Relaxed structures from a DFT study of these cases:
- N in place of one Ru atom 1.3 Å below the Al-terminated RuAl(100) surface
- N in place of one Ru atom 4.3 Å below the Al-terminated RuAl(100) surface

They can include metastable forms, forms that only their symmetry keeps from distorting, and reference structures, such as a clean host or a free molecule. Many lattices were held, and may come from another functional. Learned potentials proposed many of the starting structures, and made any amorphous part.

A slab (40 Al, 1 N and 31 Ru atoms), relaxed in rev-vdW-DF2 with the first 24 atoms held:
72
Lattice="8.4615 0 0 0 8.4615 0 0 0 25.5" pbc="T T F"
Al 0 0 5.5
Al 4.231 0 5.5
Al 2.115 2.115 5.5
Al 6.346 2.115 5.5
Al 0 4.231 5.5
Al 4.231 4.231 5.5
Al 2.115 6.346 5.5
Al 6.346 6.346 5.5
Ru 2.115 0 6.996
Ru 6.346 0 6.996
Ru 0 2.115 6.996
Ru 4.231 2.115 6.996
Ru 2.115 4.231 6.996
Ru 6.346 4.231 6.996
Ru 0 6.346 6.996
Ru 4.231 6.346 6.996
Al 0 0 8.492
Al 4.231 0 8.492
Al 2.115 2.115 8.492
Al 6.346 2.115 8.492
Al 0 4.231 8.492
Al 4.231 4.231 8.492
Al 2.115 6.346 8.492
Al 6.346 6.346 8.492
Ru 2.115 0 9.979
Ru 6.346 0 9.987
Ru 4.233 2.117 9.986
Ru 8.46 2.117 9.986
Ru 2.115 4.231 9.987
Ru 6.346 4.231 9.983
Ru 4.232 6.345 9.986
Ru 8.46 6.345 9.986
Al 4.235 0 11.465
Al 8.458 0 11.465
Al 2.115 2.119 11.465
Al 6.346 2.13 11.482
Al 4.245 4.231 11.482
Al 8.447 4.231 11.482
Al 2.115 6.343 11.465
Al 6.346 6.332 11.482
Ru 6.346 0.001 12.944
Ru 2.115 4.231 12.944
Ru 2.115 0.001 12.958
Ru 0.017 2.099 12.972
Ru 4.214 2.099 12.972
Ru 6.346 4.231 12.997
Ru 0.017 6.364 12.972
Ru 4.214 6.363 12.972
Al 6.346 2.09 14.43
Al 0.026 4.232 14.43
Al 4.204 4.232 14.429
Al 6.346 6.374 14.429
Al 4.252 0.001 14.456
Al 8.44 0.001 14.456
Al 2.115 2.138 14.456
Al 2.115 6.325 14.455
Ru 4.24 2.126 15.96
Ru 8.452 2.125 15.961
Ru 6.345 4.233 16.008
Ru 4.239 6.338 15.96
Ru 8.452 6.339 15.961
Ru 6.346 0.001 16.064
Ru 2.115 4.232 16.064
Al 0.265 0.001 17.18
Al 3.966 0.001 17.18
Al 2.115 1.851 17.18
Al 2.115 6.613 17.179
Al 6.346 2.107 17.273
Al 0.01 4.232 17.273
Al 4.22 4.232 17.273
Al 6.346 6.358 17.274
N 2.115 0.001 17.864

A slab (40 Al, 1 N and 31 Ru atoms), relaxed in rev-vdW-DF2 with the first 24 atoms held:
72
Lattice="8.4615 0 0 0 8.4615 0 0 0 25.5" pbc="T T F"
Al 0 0 5.5
Al 4.231 0 5.5
Al 2.115 2.115 5.5
Al 6.346 2.115 5.5
Al 0 4.231 5.5
Al 4.231 4.231 5.5
Al 2.115 6.346 5.5
Al 6.346 6.346 5.5
Ru 2.115 0 6.996
Ru 6.346 0 6.996
Ru 0 2.115 6.996
Ru 4.231 2.115 6.996
Ru 2.115 4.231 6.996
Ru 6.346 4.231 6.996
Ru 0 6.346 6.996
Ru 4.231 6.346 6.996
Al 0 0 8.492
Al 4.231 0 8.492
Al 2.115 2.115 8.492
Al 6.346 2.115 8.492
Al 0 4.231 8.492
Al 4.231 4.231 8.492
Al 2.115 6.346 8.492
Al 6.346 6.346 8.492
Ru 2.116 0 9.994
Ru 0.004 2.118 9.978
Ru 4.232 2.114 9.973
Ru 2.105 4.242 9.989
Ru 6.346 4.23 9.994
Ru 4.228 6.342 9.978
Ru 8.451 6.356 10.003
Ru 6.362 8.445 10.011
Al 0.013 0.023 11.487
Al 2.13 2.139 11.465
Al 6.35 2.087 11.45
Al 4.208 4.216 11.465
Al 0.003 4.254 11.465
Al 2.093 6.343 11.465
Al 6.324 6.333 11.487
Al 4.259 8.458 11.45
Ru 2.173 0.008 12.929
Ru 0.011 2.156 12.946
Ru 6.339 4.173 12.929
Ru 4.19 6.335 12.946
Ru 6.346 0 13.024
Ru 4.254 2.093 12.978
Ru 2.088 4.259 12.985
Al 0.236 0.206 14.421
Al 6.14 6.11 14.422
Al 6.372 2.139 14.471
Al 2.145 2.152 14.459
Al 4.194 4.201 14.459
Al 8.436 4.244 14.46
Al 2.102 6.372 14.46
N 7.395 7.413 14.531
Al 4.208 8.436 14.471
Ru 2.128 0.005 16.039
Ru 0.011 2.141 16.046
Ru 4.251 2.095 16.043
Ru 6.342 4.218 16.039
Ru 2.086 4.261 16.022
Ru 4.206 6.336 16.046
Ru 6.352 8.456 16.03
Ru 8.433 6.375 16.084
Al 0.032 0.06 17.328
Al 2.132 2.139 17.281
Al 6.367 2.111 17.3
Al 4.207 4.214 17.28
Al 8.444 4.246 17.307
Al 6.286 6.315 17.328
Al 2.101 6.363 17.307
Al 4.235 8.441 17.3
